Relaxed structures: amorphous Hf74Sc26 oxide

A learned potential made each cell by melting and quenching, and DFT then relaxed it at 0 K.

A cell of the glass, with its volume free (Hf26O64Sc8), relaxed in r2SCAN+rVV10:
98
Lattice="10.6318 0 0 0 10.6318 0 0 0 10.6318" pbc="T T T"
Hf 5.092 8.761 0.039
O 9.526 9.049 0.11
Hf 5.339 1.8 0.217
Hf 0.481 10.227 0.214
O 3.164 5.29 0.518
O 1.311 1.514 0.692
O 0.851 3.998 0.749
O 8.562 5.731 0.894
O 3.463 8.076 0.866
O 8.906 3.005 1.116
Hf 8.075 9.824 1.232
O 5.922 3.479 1.332
O 6.085 6.236 1.447
O 7.036 0.971 1.653
O 1.181 6.892 1.731
O 6.068 9.217 1.749
O 1.829 9.908 1.677
O 9.804 0.231 1.977
O 4.536 1.204 1.97
Hf 4.575 4.875 2.042
Sc 10.471 2.292 2.095
Hf 2.612 1.033 2.329
O 2.999 3.438 2.525
Hf 1.627 4.97 2.47
O 8.527 8.408 2.51
Hf 7.44 2.833 2.55
Hf 7.898 6.548 2.688
Hf 2.549 8.272 2.753
O 3.382 6.278 2.905
Hf 5.722 0.045 3.175
O 0.118 3.877 3.232
O 3.679 10.036 3.321
O 7.656 4.602 3.507
O 1.113 1.19 3.713
O 8.914 2.272 3.928
O 9.522 6.181 3.939
O 0.829 8.733 3.88
O 6.194 1.941 4.052
Hf 10.045 10.252 4.08
O 4.946 4.668 4.182
O 6.667 7.127 4.208
O 7.944 10.446 4.221
O 1.472 5.659 4.443
O 3.276 8.042 4.684
Hf 9.43 4.23 4.764
Sc 3.446 6.107 4.948
O 5.735 9.674 4.947
O 3.581 1.13 5.162
Hf 0.167 7.191 5.151
O 9.371 8.648 5.188
Sc 4.687 2.886 5.373
Sc 7.699 1.435 5.492
Sc 6.428 5.526 5.49
Hf 7.407 8.574 5.488
Hf 3.804 9.743 5.591
Hf 1.708 1.66 5.742
O 2.73 3.506 5.686
O 10.356 0.602 5.875
O 7.732 3.927 6.013
O 0.149 3.108 6.054
O 10.142 5.503 6.315
O 4.758 6.514 6.461
O 1.776 6.814 6.538
O 1.981 9.941 6.532
O 7.644 6.841 6.588
O 5.941 1.632 6.73
Sc 1.387 4.667 6.667
O 5.284 4.159 6.879
O 7.56 9.788 7.197
O 8.344 1.929 7.408
O 4.615 9.644 7.415
O 10.285 8.055 7.578
Hf 10.225 1.65 7.751
O 1.732 1.896 7.847
Hf 1.621 8.426 7.799
Hf 6.857 3.342 7.89
Sc 9.153 6.306 7.885
Hf 6.05 0.098 8.189
Hf 4.37 5.751 8.247
O 2.618 4.563 8.367
O 3 7.202 8.762
Sc 8.818 9.126 8.82
O 10.227 0.141 9.02
O 8.262 4.651 8.957
O 10.508 3.118 9.111
O 6.538 1.871 9.267
O 5.751 4.605 9.278
O 8.125 7.287 9.268
O 0.247 5.96 9.545
O 5.467 7.17 9.483
Hf 1.951 3.111 9.624
O 1.398 8.785 9.795
O 7.129 9.735 9.907
O 4.748 10.592 9.97
O 3.683 2.521 10.214
Hf 6.954 5.953 10.193
Hf 9.756 4.491 10.451
Hf 1.938 6.792 10.476
